Relaxed structures from a DFT study of these cases:
- tetrakis(dimethylamido)hafnium adsorbed on a full inhibitor layer of pyridine (bound by pyridine → C5H4N* + ½ H2; 4.6 per nm²) on bare Mo(110)
- the reaction Hf(NMe2)4 → C8H23HfN4* + H* (by C-H scission; Hf(NMe2)4 = tetrakis(dimethylamido)hafnium) at a full inhibitor layer of pyridine (bound by pyridine → C5H4N* + ½ H2; 4.6 per nm²) on bare Mo(110)
- the reaction [C5H4N]* + Hf(NMe2)4 → NMe2* + [C5H4N]Hf(NMe2)3* (Hf(NMe2)4 = tetrakis(dimethylamido)hafnium) at a full inhibitor layer of pyridine (bound by pyridine → C5H4N* + ½ H2; 4.6 per nm²) on bare Mo(110)
- the reaction Hf(NMe2)4 → Hf(NMe2)3* + NMe2* (Hf(NMe2)4 = tetrakis(dimethylamido)hafnium) at a full inhibitor layer of pyridine (bound by pyridine → C5H4N* + ½ H2; 4.6 per nm²) on bare Mo(110)
- tetrakis(dimethylamido)hafnium adsorbed on a full inhibitor layer of pyridine (bound by pyridine → C5H4N* + ½ H2; 4.6 per nm²), less one molecule per cell, on bare Mo(110)
- the reaction Hf(NMe2)4 → C8H23HfN4* + H* (by C-H scission; Hf(NMe2)4 = tetrakis(dimethylamido)hafnium) at a full inhibitor layer of pyridine (bound by pyridine → C5H4N* + ½ H2; 4.6 per nm²), less one molecule per cell, on bare Mo(110)
- the reaction [C5H4N]* + Hf(NMe2)4 → NMe2* + [C5H4N]Hf(NMe2)3* (Hf(NMe2)4 = tetrakis(dimethylamido)hafnium) at a full inhibitor layer of pyridine (bound by pyridine → C5H4N* + ½ H2; 4.6 per nm²), less one molecule per cell, on bare Mo(110)
- the reaction Hf(NMe2)4 → Hf(NMe2)3* + NMe2* (Hf(NMe2)4 = tetrakis(dimethylamido)hafnium) at a full inhibitor layer of pyridine (bound by pyridine → C5H4N* + ½ H2; 4.6 per nm²), less one molecule per cell, on bare Mo(110)

They can include metastable forms and reference structures, such as a clean host or a free molecule. Learned potentials proposed many of the starting structures, and made any amorphous part.

A slab (C43H52HfMo88N11), relaxed in r2SCAN+rVV10 with the first 44 atoms held:
195
Lattice="12.9631 0 0 -6.1003 11.8623 0 0 0 32.5" pbc="T T F"
Mo 6.482 0 6
Mo 9.15 0.539 6
Mo 11.819 1.078 6
Mo 1.525 1.618 6
Mo 4.194 2.157 6
Mo 6.863 2.696 6
Mo 9.532 3.235 6
Mo -0.762 3.774 6
Mo 1.906 4.314 6
Mo 4.575 4.853 6
Mo 7.244 5.392 6
Mo -3.05 5.931 6
Mo -0.381 6.47 6
Mo 2.288 7.01 6
Mo 4.957 7.549 6
Mo 7.625 8.088 6
Mo -2.669 8.627 6
Mo 0 9.166 6
Mo 2.669 9.706 6
Mo 5.338 10.245 6
Mo -4.957 10.784 6
Mo -2.288 11.323 6
Mo 0 0 8.223
Mo 2.669 0.539 8.223
Mo 5.338 1.078 8.223
Mo 8.007 1.618 8.223
Mo 10.676 2.157 8.223
Mo 0.381 2.696 8.223
Mo 3.05 3.235 8.223
Mo 5.719 3.774 8.223
Mo 8.388 4.314 8.223
Mo -1.906 4.853 8.223
Mo 0.763 5.392 8.223
Mo 3.431 5.931 8.223
Mo 6.1 6.47 8.223
Mo 8.769 7.01 8.223
Mo -1.525 7.549 8.223
Mo 1.144 8.088 8.223
Mo 3.813 8.627 8.223
Mo 6.482 9.166 8.223
Mo -3.813 9.706 8.223
Mo -1.144 10.245 8.223
Mo 1.525 10.784 8.223
Mo 4.194 11.323 8.223
Mo 6.451 0.007 10.416
Mo 6.877 2.693 10.446
Mo -0.772 3.782 10.404
Mo 4.972 7.538 10.439
Mo 7.624 8.113 10.448
Mo 2.675 9.686 10.449
Mo 5.309 10.26 10.441
Mo -2.286 11.287 10.435
Mo 9.14 0.537 10.479
Mo 11.831 1.084 10.491
Mo 1.551 1.612 10.454
Mo 4.171 2.165 10.463
Mo 9.546 3.25 10.47
Mo 1.879 4.3 10.493
Mo 4.563 4.837 10.462
Mo 7.24 5.388 10.469
Mo 9.888 5.957 10.461
Mo -0.384 6.477 10.482
Mo 2.281 7.017 10.452
Mo -2.656 8.63 10.463
Mo 0.016 9.177 10.485
Mo -4.974 10.771 10.475
Mo 5.369 1.077 12.537
Mo 2.627 0.509 12.581
Mo 8.021 1.637 12.621
Mo 10.675 2.145 12.644
Mo 5.742 3.792 12.647
Mo 8.359 4.299 12.641
Mo -1.829 4.835 12.636
Mo 0.78 5.391 12.646
Mo 3.399 5.877 12.605
Mo 6.058 6.489 12.582
Mo 8.776 6.999 12.585
Mo -1.508 7.564 12.627
Mo 3.804 8.675 12.606
Mo 4.215 11.327 12.617
Mo 6.856 11.824 12.627
Mo 0.344 2.663 12.705
Mo 1.15 8.015 12.673
Mo 6.464 9.124 12.666
Mo -3.739 9.762 12.719
Mo -1.145 10.223 12.65
Mo 1.53 10.831 12.651
Mo 3.164 3.2 12.767
C 6.814 0.59 14.22
N 5.104 5.396 14.239
C -2.665 6.235 14.204
C 2.823 10.082 14.228
C 1.212 1.428 14.259
C -1.317 3.301 14.266
N -0.218 4.223 14.296
N 9.094 5.482 14.325
N -0.002 11.215 14.285
N 2.588 1.786 14.354
C 4.031 4.462 14.363
N 2.36 8.737 14.36
C 7.263 9.326 14.656
N -4.346 9.493 14.773
H 6.401 6.758 15.157
C 5.558 6.097 15.342
H -1.149 7.279 15.334
H 3.698 11.74 15.309
H 12.515 0.622 15.396
C 0.618 0.824 15.412
C 3.326 1.38 15.446
H 4.382 1.629 15.408
H 7.62 2.189 15.419
C -2.102 6.756 15.406
C 3.377 10.704 15.39
C 7.137 1.218 15.465
H 10.231 2.255 15.51
C 11.099 2.909 15.53
C 0.266 4.635 15.523
H 1.093 5.331 15.468
H -0.654 9.644 15.477
C -0.214 10.633 15.522
H 7.665 4.654 15.583
C 8.55 5.281 15.568
H 2.117 7.083 15.591
C 2.475 8.105 15.574
C 3.479 4.356 15.682
H 2.66 3.669 15.826
H 5.454 9.011 15.762
C 6.523 9.151 15.838
C -3.741 9.501 15.966
H -2.671 9.668 15.959
C 1.355 0.544 16.533
C 2.75 0.79 16.531
C 4.987 6.001 16.569
C -2.696 6.574 16.625
C 3.459 10.049 16.588
C 6.844 0.645 16.67
C -1.347 3.325 16.72
C -0.24 4.212 16.709
C 3.905 5.108 16.742
C 9.085 5.805 16.708
C 2.981 8.718 16.683
C 0.123 11.233 16.693
C 7.146 9.125 17.075
C -4.439 9.311 17.146
H 0.879 0.109 17.402
H 3.378 0.509 17.366
H 5.374 6.606 17.379
H 3.897 10.536 17.45
H -2.244 6.985 17.521
H 7.085 1.153 17.596
H 5.875 3.384 17.639
H 0.2 4.577 17.629
H 3.023 8.169 17.616
H -0.071 10.73 17.632
H 11.179 3.002 17.658
H 3.425 5.007 17.709
H 8.604 5.607 17.658
H 6.561 8.979 17.979
H -3.909 9.313 18.09
H 9.515 0.67 18.577
H 3.642 2.607 18.646
H 7.304 3.303 18.691
C 6.222 3.463 18.679
H -1.711 9.944 18.879
H 6.026 4.497 19.004
H 2.256 11.269 18.991
C 9.042 0.142 19.421
H -2.429 11.466 19.421
N 5.566 2.506 19.542
C 4.134 2.718 19.623
C -1.839 10.608 19.75
H 0.483 9.229 19.925
H 3.895 3.721 20.009
H 3.738 11.457 19.951
H 9.725 2.643 20.106
N 8.34 1.055 20.293
H 3.675 1.994 20.31
N -0.574 11.034 20.297
H -2.436 10.052 20.49
Hf 6.339 1.011 20.661
C 0.223 9.911 20.751
C 9.228 2.036 20.879
H 1.169 10.254 21.191
H 10.02 1.565 21.482
H 8.677 2.716 21.534
H -0.298 9.317 21.518
H 6.047 3.621 22.237
N 6.002 1.555 22.601
C 5.939 2.922 23.071
H -0.252 11.445 23.313
H 4.98 3.137 23.566
C 5.808 0.612 23.682
H 6.734 3.142 23.801
H 4.832 0.748 24.172
H 6.579 0.719 24.461

A slab (C43H52HfMo88N11), relaxed in r2SCAN+rVV10 with the first 44 atoms held:
195
Lattice="12.9631 0 0 -6.1003 11.8623 0 0 0 32.5" pbc="T T F"
Mo 6.482 0 6
Mo 9.15 0.539 6
Mo 11.819 1.078 6
Mo 1.525 1.618 6
Mo 4.194 2.157 6
Mo 6.863 2.696 6
Mo 9.532 3.235 6
Mo -0.762 3.774 6
Mo 1.906 4.314 6
Mo 4.575 4.853 6
Mo 7.244 5.392 6
Mo -3.05 5.931 6
Mo -0.381 6.47 6
Mo 2.288 7.01 6
Mo 4.957 7.549 6
Mo 7.625 8.088 6
Mo -2.669 8.627 6
Mo 0 9.166 6
Mo 2.669 9.706 6
Mo 5.338 10.245 6
Mo -4.957 10.784 6
Mo -2.288 11.323 6
Mo 0 0 8.223
Mo 2.669 0.539 8.223
Mo 5.338 1.078 8.223
Mo 8.007 1.618 8.223
Mo 10.676 2.157 8.223
Mo 0.381 2.696 8.223
Mo 3.05 3.235 8.223
Mo 5.719 3.774 8.223
Mo 8.388 4.314 8.223
Mo -1.906 4.853 8.223
Mo 0.763 5.392 8.223
Mo 3.431 5.931 8.223
Mo 6.1 6.47 8.223
Mo 8.769 7.01 8.223
Mo -1.525 7.549 8.223
Mo 1.144 8.088 8.223
Mo 3.813 8.627 8.223
Mo 6.482 9.166 8.223
Mo -3.813 9.706 8.223
Mo -1.144 10.245 8.223
Mo 1.525 10.784 8.223
Mo 4.194 11.323 8.223
Mo 6.453 0.01 10.414
Mo 6.875 2.697 10.446
Mo -0.774 3.784 10.406
Mo 4.972 7.536 10.439
Mo 7.623 8.111 10.449
Mo 5.309 10.258 10.438
Mo -2.285 11.288 10.436
Mo 9.14 0.538 10.479
Mo 11.829 1.083 10.492
Mo 1.551 1.611 10.455
Mo 4.171 2.165 10.464
Mo 9.545 3.25 10.469
Mo 1.879 4.299 10.493
Mo 4.562 4.839 10.465
Mo 7.242 5.388 10.468
Mo 9.889 5.959 10.459
Mo -0.384 6.477 10.479
Mo 2.283 7.018 10.453
Mo -2.657 8.63 10.462
Mo 0.016 9.179 10.484
Mo 2.675 9.687 10.451
Mo -4.974 10.769 10.477
Mo 5.371 1.074 12.535
Mo 2.623 0.508 12.583
Mo 8.027 1.633 12.62
Mo 10.68 2.144 12.648
Mo 5.742 3.791 12.642
Mo 8.372 4.301 12.636
Mo -1.835 4.833 12.631
Mo 0.787 5.391 12.641
Mo 3.404 5.872 12.608
Mo 6.061 6.487 12.589
Mo 8.767 7.008 12.582
Mo -1.513 7.553 12.626
Mo 3.805 8.682 12.611
Mo -1.147 10.226 12.644
Mo 4.209 11.326 12.619
Mo 6.854 11.819 12.63
Mo 0.342 2.663 12.696
Mo 1.148 8.009 12.672
Mo 6.449 9.128 12.662
Mo -3.741 9.763 12.721
Mo 1.533 10.827 12.663
Mo 3.17 3.198 12.778
C 6.835 0.614 14.214
C 1.188 1.426 14.248
C -2.642 6.284 14.205
C -1.297 3.317 14.265
N -0.188 4.227 14.284
N 5.113 5.41 14.258
N 9.138 5.496 14.311
C 2.79 10.059 14.258
N -0.013 11.258 14.269
N 2.565 1.774 14.361
C 4.057 4.456 14.379
N 2.392 8.69 14.352
C 7.219 9.353 14.654
N -4.385 9.482 14.771
H 6.408 6.767 15.18
H 12.464 0.636 15.357
C 0.569 0.822 15.389
H 4.342 1.581 15.436
H 7.628 2.212 15.42
H 1.158 5.318 15.431
C 5.603 6.062 15.373
C -2.083 6.781 15.42
H -1.144 7.329 15.356
H 3.472 11.75 15.422
C 3.283 1.346 15.459
C 7.101 1.263 15.461
H 10.253 2.293 15.531
C 11.124 2.945 15.537
C 0.316 4.642 15.501
H 2.315 6.963 15.506
C 2.555 8.018 15.541
H -0.766 9.729 15.454
C -0.318 10.715 15.504
C 3.229 10.693 15.465
H 7.723 4.621 15.553
C 8.599 5.26 15.552
C 3.556 4.289 15.713
H 5.394 9.111 15.757
C 6.468 9.207 15.835
H 2.727 3.612 15.854
C -3.785 9.47 15.967
H -2.712 9.606 15.964
C 1.288 0.529 16.518
C 2.684 0.758 16.533
C 5.117 5.867 16.626
C -2.667 6.558 16.637
C 6.697 0.743 16.657
C -1.315 3.379 16.717
C -0.196 4.247 16.693
C 9.128 5.766 16.703
C 2.955 8.639 16.686
C 3.274 10.021 16.657
C -0.064 11.352 16.676
C 4.05 4.957 16.799
C 7.088 9.154 17.072
C -4.49 9.292 17.144
H 0.795 0.098 17.38
H 3.293 0.465 17.378
H 5.542 6.428 17.449
H -2.222 6.958 17.541
H 6.883 1.272 17.586
H 0.254 4.615 17.608
H 8.651 5.54 17.649
H 3.033 8.06 17.598
H 3.548 10.538 17.569
H -0.343 10.892 17.617
H 11.208 3.084 17.66
H 3.619 4.791 17.781
H 6.497 9.025 17.975
H 10.43 0.639 18.1
H -3.96 9.272 18.089
H 4.887 2.386 18.211
H 9.151 1.835 18.336
H 7.023 3.627 18.643
H 0.23 8.969 18.629
C 9.86 1.191 18.864
H 1.824 9.466 19.193
C 4.905 2.094 19.272
H 4.407 1.125 19.355
H 10.582 1.836 19.392
C 0.796 9.295 19.516
C 6.94 3.289 19.69
H -1.802 10.134 19.705
H 4.526 10.623 19.739
N 9.176 0.304 19.777
N 6.254 2.017 19.787
H 4.304 2.831 19.825
H 7.958 3.223 20.095
N 0.251 10.499 20.101
H 6.416 4.08 20.248
H 0.788 8.458 20.232
Hf 7.269 0.405 20.498
C -1.115 10.327 20.546
C 4.002 11.279 20.452
H 4.77 11.83 21.016
H -1.474 11.226 21.062
H 3.476 10.632 21.163
H -1.213 9.488 21.251
N 7.334 0.515 22.539
H 7.109 2.602 22.645
H 1.421 10.304 22.815
C 7.254 1.741 23.303
C 1.411 11.228 23.4
H 8.168 1.919 23.892
H 6.412 1.724 24.012
H 2.353 11.278 23.968
H 0.596 11.144 24.135

A slab (C43H52HfMo88N11), relaxed in r2SCAN+rVV10 with the first 44 atoms held:
195
Lattice="12.9631 0 0 -6.1003 11.8623 0 0 0 32.5" pbc="T T F"
Mo 6.482 0 6
Mo 9.15 0.539 6
Mo 11.819 1.078 6
Mo 1.525 1.618 6
Mo 4.194 2.157 6
Mo 6.863 2.696 6
Mo 9.532 3.235 6
Mo -0.762 3.774 6
Mo 1.906 4.314 6
Mo 4.575 4.853 6
Mo 7.244 5.392 6
Mo -3.05 5.931 6
Mo -0.381 6.47 6
Mo 2.288 7.01 6
Mo 4.957 7.549 6
Mo 7.625 8.088 6
Mo -2.669 8.627 6
Mo 0 9.166 6
Mo 2.669 9.706 6
Mo 5.338 10.245 6
Mo -4.957 10.784 6
Mo -2.288 11.323 6
Mo 0 0 8.223
Mo 2.669 0.539 8.223
Mo 5.338 1.078 8.223
Mo 8.007 1.618 8.223
Mo 10.676 2.157 8.223
Mo 0.381 2.696 8.223
Mo 3.05 3.235 8.223
Mo 5.719 3.774 8.223
Mo 8.388 4.314 8.223
Mo -1.906 4.853 8.223
Mo 0.763 5.392 8.223
Mo 3.431 5.931 8.223
Mo 6.1 6.47 8.223
Mo 8.769 7.01 8.223
Mo -1.525 7.549 8.223
Mo 1.144 8.088 8.223
Mo 3.813 8.627 8.223
Mo 6.482 9.166 8.223
Mo -3.813 9.706 8.223
Mo -1.144 10.245 8.223
Mo 1.525 10.784 8.223
Mo 4.194 11.323 8.223
Mo 6.451 0.006 10.419
Mo -0.767 3.775 10.395
Mo 2.283 7.017 10.446
Mo 4.968 7.537 10.441
Mo 7.626 8.114 10.443
Mo 5.309 10.261 10.441
Mo -2.286 11.286 10.438
Mo 9.139 0.536 10.476
Mo 11.829 1.083 10.491
Mo 1.554 1.608 10.462
Mo 4.176 2.164 10.474
Mo 6.877 2.696 10.459
Mo 9.548 3.253 10.471
Mo 1.882 4.296 10.494
Mo 4.558 4.84 10.456
Mo 7.241 5.392 10.476
Mo 9.887 5.953 10.454
Mo -0.384 6.47 10.476
Mo -2.656 8.624 10.454
Mo 0.017 9.177 10.48
Mo 2.676 9.687 10.451
Mo -4.973 10.768 10.477
Mo 5.358 1.054 12.547
Mo 2.614 0.504 12.595
Mo 8.009 1.616 12.643
Mo 10.676 2.141 12.639
Mo -1.83 4.834 12.639
Mo 0.784 5.399 12.635
Mo 3.401 5.876 12.598
Mo 6.065 6.494 12.577
Mo 8.784 6.995 12.584
Mo -1.504 7.578 12.622
Mo 3.805 8.682 12.609
Mo -1.164 10.209 12.635
Mo 4.205 11.329 12.61
Mo 6.857 11.822 12.632
Mo 0.336 2.664 12.71
Mo 5.719 3.781 12.689
Mo 8.372 4.31 12.667
Mo 1.151 8.015 12.659
Mo 6.454 9.123 12.664
Mo -3.754 9.757 12.723
Mo 1.529 10.842 12.655
Mo 3.17 3.186 12.775
H 7.295 3.251 13.79
N 5.033 5.472 14.23
C -2.654 6.179 14.18
C 2.845 10.095 14.232
C 6.819 0.524 14.261
C 1.212 1.44 14.272
C -1.339 3.31 14.262
N -0.23 4.229 14.278
N 9.045 5.538 14.341
N -0.039 11.17 14.27
N 2.593 1.787 14.363
C 4.01 4.479 14.357
N 2.343 8.762 14.356
C 7.204 9.39 14.661
N -4.401 9.549 14.777
H 6.234 6.925 15.142
H -1.07 7.209 15.237
C 5.429 6.221 15.327
C -2.074 6.795 15.332
H 3.684 11.752 15.338
H 12.506 0.684 15.428
C 0.608 0.888 15.447
H 4.383 1.649 15.428
H 1.073 5.363 15.435
H -0.792 9.58 15.371
C 3.331 10.727 15.42
C 7.139 1.067 15.541
C 3.322 1.421 15.477
H 10.21 2.287 15.522
C 11.074 2.946 15.535
C 0.244 4.669 15.501
C -0.327 10.555 15.473
H 7.714 1.988 15.552
H 7.537 4.962 15.643
C 8.459 5.528 15.58
H 2.008 7.131 15.594
C 2.375 8.149 15.585
C 3.416 4.396 15.661
H 2.612 3.69 15.797
H 5.386 9.149 15.772
C 6.456 9.273 15.846
C -3.805 9.608 15.973
H -2.737 9.779 15.969
C 4.844 6.114 16.547
C -2.718 6.814 16.541
C 1.332 0.667 16.588
C 2.731 0.902 16.589
C 3.304 10.102 16.636
C 6.768 0.473 16.718
C -1.376 3.388 16.717
C -0.268 4.275 16.692
C 3.784 5.19 16.71
C 9.003 6.151 16.665
C 2.809 8.775 16.717
C -0.029 11.103 16.678
H 6.484 3.199 16.858
C 7.072 9.297 17.087
C -4.512 9.478 17.157
H 5.169 6.768 17.346
H 3.346 0.662 17.448
H -2.259 7.29 17.401
H 0.844 0.281 17.473
H 3.657 10.614 17.524
H 8.664 3.595 17.555
H 0.167 4.664 17.605
H 8.477 6.108 17.61
H -0.288 10.57 17.585
H 7.032 0.919 17.669
H 11.154 3.078 17.661
H 3.264 5.11 17.659
H 2.773 8.242 17.659
C 6.144 3.416 17.863
H 5.083 3.526 18.037
H 6.477 9.206 17.993
H -3.985 9.533 18.102
C 8.409 3.35 18.59
H 8.635 2.292 18.765
N 7.001 3.627 18.863
H 9.047 3.953 19.241
H 6.651 6.803 19.216
H 2.979 3.706 19.444
H 3.034 6.243 19.58
H 8.282 7.367 19.568
C 7.313 7.131 20.03
H 4.143 2.806 20.416
C 3.53 3.719 20.395
H 6.898 8.067 20.432
N 4.361 4.903 20.534
C 3.601 6.131 20.515
H 4.266 6.991 20.61
Hf 6.321 4.459 20.692
N 7.429 6.106 21.052
H 2.798 3.634 21.211
H 2.877 6.17 21.341
H 8.668 3.115 21.625
H 9.348 6.667 21.734
C 8.333 6.48 22.114
H 8.04 1.561 22.189
N 6.643 3.16 22.206
C 7.992 2.647 22.351
H 8.002 7.398 22.62
H 8.389 5.687 22.861
H 4.726 2.981 23.03
H 5.672 1.481 23.052
C 5.73 2.574 23.162
H 8.399 2.854 23.351
H 6.043 2.781 24.195

A slab (C43H52HfMo88N11), relaxed in r2SCAN+rVV10 with the first 44 atoms held:
195
Lattice="12.9631 0 0 -6.1003 11.8623 0 0 0 32.5" pbc="T T F"
Mo 6.482 0 6
Mo 9.15 0.539 6
Mo 11.819 1.078 6
Mo 1.525 1.618 6
Mo 4.194 2.157 6
Mo 6.863 2.696 6
Mo 9.532 3.235 6
Mo -0.762 3.774 6
Mo 1.906 4.314 6
Mo 4.575 4.853 6
Mo 7.244 5.392 6
Mo -3.05 5.931 6
Mo -0.381 6.47 6
Mo 2.288 7.01 6
Mo 4.957 7.549 6
Mo 7.625 8.088 6
Mo -2.669 8.627 6
Mo 0 9.166 6
Mo 2.669 9.706 6
Mo 5.338 10.245 6
Mo -4.957 10.784 6
Mo -2.288 11.323 6
Mo 0 0 8.223
Mo 2.669 0.539 8.223
Mo 5.338 1.078 8.223
Mo 8.007 1.618 8.223
Mo 10.676 2.157 8.223
Mo 0.381 2.696 8.223
Mo 3.05 3.235 8.223
Mo 5.719 3.774 8.223
Mo 8.388 4.314 8.223
Mo -1.906 4.853 8.223
Mo 0.763 5.392 8.223
Mo 3.431 5.931 8.223
Mo 6.1 6.47 8.223
Mo 8.769 7.01 8.223
Mo -1.525 7.549 8.223
Mo 1.144 8.088 8.223
Mo 3.813 8.627 8.223
Mo 6.482 9.166 8.223
Mo -3.813 9.706 8.223
Mo -1.144 10.245 8.223
Mo 1.525 10.784 8.223
Mo 4.194 11.323 8.223
Mo 6.453 0.009 10.416
Mo -0.772 3.782 10.406
Mo 4.969 7.534 10.44
Mo 7.625 8.111 10.444
Mo 5.309 10.26 10.439
Mo -2.284 11.287 10.434
Mo 9.138 0.535 10.479
Mo 11.825 1.081 10.491
Mo 1.552 1.61 10.458
Mo 4.173 2.164 10.472
Mo 6.875 2.696 10.455
Mo 9.544 3.249 10.472
Mo 1.881 4.296 10.497
Mo 4.558 4.839 10.462
Mo 7.241 5.389 10.472
Mo 9.89 5.958 10.452
Mo -0.383 6.474 10.475
Mo 2.283 7.015 10.45
Mo -2.656 8.629 10.456
Mo 0.019 9.18 10.481
Mo 2.675 9.687 10.452
Mo -4.974 10.77 10.475
Mo 5.358 1.052 12.54
Mo 2.619 0.501 12.583
Mo 10.676 2.141 12.639
Mo 8.392 4.326 12.65
Mo -1.833 4.829 12.629
Mo 0.796 5.39 12.645
Mo 3.402 5.866 12.607
Mo 6.066 6.494 12.584
Mo 8.775 7.005 12.578
Mo -1.509 7.554 12.617
Mo 3.803 8.681 12.604
Mo -1.155 10.213 12.636
Mo 4.198 11.331 12.614
Mo 6.852 11.821 12.632
Mo 8.007 1.616 12.653
Mo 0.33 2.663 12.695
Mo 5.712 3.782 12.674
Mo 1.152 8.007 12.661
Mo 6.448 9.13 12.65
Mo -3.745 9.761 12.717
Mo 1.53 10.846 12.665
Mo 3.166 3.189 12.793
H 7.313 3.245 13.752
C 1.181 1.418 14.248
N 5.079 5.431 14.244
C -2.617 6.276 14.196
C 2.814 10.074 14.247
C 6.808 0.58 14.277
C -1.319 3.321 14.259
N -0.194 4.208 14.292
N 9.15 5.523 14.334
N -0.01 11.205 14.272
N 2.553 1.772 14.366
C 4.049 4.457 14.395
N 2.362 8.726 14.352
C 7.219 9.362 14.64
N -4.387 9.484 14.765
H 6.397 6.796 15.123
C 5.592 6.097 15.341
H -1.052 7.283 15.289
H 12.456 0.624 15.353
C 0.562 0.808 15.384
H 4.328 1.585 15.445
C -2.017 6.787 15.383
H -0.745 9.596 15.356
C 3.282 10.706 15.442
H 3.578 11.749 15.38
C 3.272 1.339 15.461
H 10.194 2.313 15.495
C 11.088 2.931 15.518
C 0.316 4.582 15.521
H 1.171 5.244 15.471
H 2.142 7.042 15.55
C -0.327 10.591 15.467
C 7.028 1.166 15.565
H 7.541 2.121 15.604
H 7.748 4.709 15.63
C 8.624 5.343 15.591
C 2.457 8.078 15.562
C 3.574 4.302 15.74
H 5.387 9.107 15.727
C 6.46 9.202 15.812
H 2.769 3.603 15.911
C -3.793 9.459 15.965
H -2.721 9.596 15.97
C 1.281 0.505 16.511
C 2.676 0.736 16.529
C 5.128 5.917 16.603
C -2.596 6.624 16.612
C 3.3 10.051 16.644
C 6.608 0.578 16.728
C -1.333 3.309 16.71
C -0.196 4.156 16.704
C 9.175 5.878 16.719
C 2.881 8.697 16.699
C -0.117 11.172 16.676
C 4.074 4.999 16.806
C 7.074 9.125 17.051
C -4.506 9.262 17.134
H 0.79 0.072 17.372
H 3.281 0.451 17.379
H 5.571 6.469 17.425
H -2.122 7.027 17.501
H 3.632 10.558 17.542
H 11.186 2.988 17.645
H 0.267 4.483 17.627
H 2.9 8.14 17.626
H -0.404 10.648 17.579
H 6.765 1.07 17.679
H 8.706 5.689 17.679
H 6.933 3.867 17.766
H 3.69 4.832 17.807
H 6.478 8.975 17.946
H -3.985 9.223 18.083
H 4.808 2.399 18.329
H 7.894 2.557 18.632
H 3.096 2.738 18.624
C 7.43 3.545 18.687
C 4.062 2.527 19.115
H 10.141 4.412 19.207
H 4.566 7.988 19.193
N 8.061 4.512 19.466
H 3.938 1.559 19.634
H 3.652 6.549 19.69
N 4.45 3.577 20.017
C 9.374 4.208 19.971
C 4.415 7.262 20.011
H 6.953 8.203 19.976
H 9.477 3.146 20.249
N 5.633 6.575 20.348
Hf 6.188 4.609 20.426
H 2.476 4.179 20.522
C 6.677 7.489 20.768
H 9.599 4.812 20.853
H 4.01 7.83 20.864
C 3.409 3.83 20.996
H 7.589 6.942 21.035
H 6.993 2.237 21.604
H 3.157 2.932 21.582
H 3.719 4.607 21.706
H 6.379 8.076 21.65
N 6.675 4.175 22.356
C 7.021 2.785 22.558
H 8.036 2.665 22.969
H 6.325 2.276 23.243
H 6.387 5.971 23.381
C 6.656 4.932 23.581
H 7.637 4.928 24.081
H 5.928 4.528 24.303
